Relaxed surfaces of CuAlTeSe (Cc)

Miller indices refer to the conventional cell with roughly a = 8.3 Å, b = 8.3 Å, c = 7.1 Å, beta = 125.1°. A slab's termination, or an adsorbate's site, needn't be the most stable one. Unless it was free, the lattice is the bulk crystal's, which may come from another functional.

A (010) slab (6 Al, 6 Cu, 6 Se and 6 Te atoms), relaxed in r2SCAN:
24
Lattice="7.0349 0 0 -2.3182 6.7413 0 0 0 24.7472" pbc="T T F"
Te 2.368 5.814 6.779
Se -0.013 2.548 7.362
Cu 6.618 0.246 7.832
Al 1.961 3.696 8.117
Cu 1.464 6.262 9.108
Se 3.516 2.248 9.203
Al 5.731 3.18 9.253
Te -1.102 5.799 9.342
Cu 2.367 3.327 11.038
Se 2.423 5.786 11.303
Te -0.038 2.475 11.467
Al 4.709 6.585 11.502
Al 1.192 6.585 13.245
Te 3.48 2.475 13.28
Se -1.094 5.786 13.444
Cu 5.885 3.327 13.709
Te 2.415 5.799 15.406
Se -0.001 2.248 15.544
Al 2.213 3.18 15.494
Cu -2.053 6.262 15.639
Al 5.478 3.696 16.63
Cu 3.1 0.246 16.915
Se 3.504 2.548 17.386
Te -1.15 5.814 17.968

A (010) slab (6 Al, 6 Cu, 6 Se and 6 Te atoms), relaxed in r2SCAN:
24
Lattice="7.0349 0 0 -2.3182 6.7413 0 0 0 24.737" pbc="T T F"
Se -1.257 5.696 6.903
Te 3.41 2.449 7.127
Al 2.852 0.016 7.862
Cu 5.635 3.566 7.872
Cu -2.004 6.614 8.975
Se 0.035 2.359 9.328
Al 2.313 3.241 9.347
Te 2.476 5.857 9.319
Se 3.511 2.446 11.325
Al 5.824 3.162 11.254
Te -1.113 5.793 11.292
Cu 3.612 0.006 11.427
Cu 2.453 3.377 13.31
Te 0.047 2.423 13.445
Se 2.352 5.817 13.412
Al 4.665 6.533 13.483
Te 3.635 2.487 15.418
Se -1.124 5.729 15.409
Al 1.154 6.612 15.39
Cu -0.845 3.243 15.762
Cu 6.794 0.195 16.865
Al 1.693 3.387 16.875
Te 2.251 5.82 17.61
Se -0.098 2.325 17.834

A (110) slab (6 Al, 6 Cu, 6 Se and 6 Te atoms), relaxed in r2SCAN with the first 10 atoms held:
24
Lattice="5.8169 0 0 -2.8521 6.4308 0 0 0 29.2763" pbc="T T F"
Te 0.789 0.309 11.719
Cu -0.805 2.228 12.344
Te 0.78 4.153 12.988
Cu -0.632 6.153 13.778
Se 3.702 1.58 14.297
Al 2.391 3.51 14.95
Se -2.096 5.436 15.592
Al 5.132 0.878 16.129
Te 0.788 2.888 16.932
Cu -0.807 4.807 17.558
Te 1.185 1.651 7.392
Cu 5.198 0.298 8.284
Cu -0.367 2.911 8.891
Se 0.734 5.33 9.127
Al 2.287 0.935 9.627
Se 3.664 2.819 10.409
Al 2.266 4.753 10.917
Te 3.631 0.317 18.211
Cu 2.097 2.265 19.073
Se 3.641 4.139 19.445
Al 2.373 6.114 20.222
Al -0.193 3.636 20.667
Se 0.787 1.521 20.95
Te 0.846 5.385 22.165

A (20-1) slab (6 Al, 6 Cu, 6 Se and 6 Te atoms), relaxed in r2SCAN with the first 8 atoms held:
24
Lattice="7.0813 0 0 -2.3045 6.6958 0 0 0 24.7502" pbc="T T F"
Al 2.834 4.173 11.243
Se 2.873 1.747 11.334
Te 5.276 5.109 11.361
Cu 0.565 0.987 11.45
Al 4.076 1.001 13.3
Se 6.382 1.753 13.391
Te 1.681 5.083 13.418
Cu -0.731 4.184 13.507
Te 3.087 1.807 6.801
Se -1.646 5.111 7.278
Al 1.148 0.665 7.905
Cu 3.318 4.078 7.86
Cu 3.697 0.921 9.129
Al -0.546 4.255 9.207
Te 6.322 1.667 9.328
Se 1.723 5.111 9.304
Al 0.376 0.8 15.374
Te 2.801 1.819 15.417
Se 5.102 5.068 15.448
Cu 2.581 4.405 15.754
Al -0.169 4.165 16.723
Cu 4.317 0.503 16.919
Te 6.447 1.734 17.584
Se 1.634 5.096 17.82

A (11-1) slab (6 Al, 6 Cu, 6 Se and 6 Te atoms), relaxed in r2SCAN with the first 10 atoms held:
24
Lattice="5.8169 0 0 -2.8504 6.4823 0 0 0 29.0263" pbc="T T F"
Te 3.756 3.55 11.551
Cu -0.63 1.545 12.302
Se 0.872 6.142 12.805
Cu 2.161 4.187 13.466
Se 0.852 2.231 14.106
Al 2.282 0.341 14.63
Te -2.071 4.812 15.397
Al -0.46 2.853 16.046
Te 3.754 0.889 16.724
Cu 2.335 5.366 17.475
Se 3.412 2.326 7.365
Cu -0.737 3.628 8.148
Cu 4.696 0.835 8.624
Se 0.942 4.967 8.956
Al 2.379 3.004 9.374
Te 0.818 1.018 10.213
Al -0.456 5.502 10.874
Se 0.865 3.464 17.978
Cu 2.247 1.594 18.694
Se -1.876 6.024 19.162
Al -0.564 4.051 19.868
Al 2.026 6.409 20.461
Te 3.678 2.167 20.75
Te 0.909 4.667 21.891
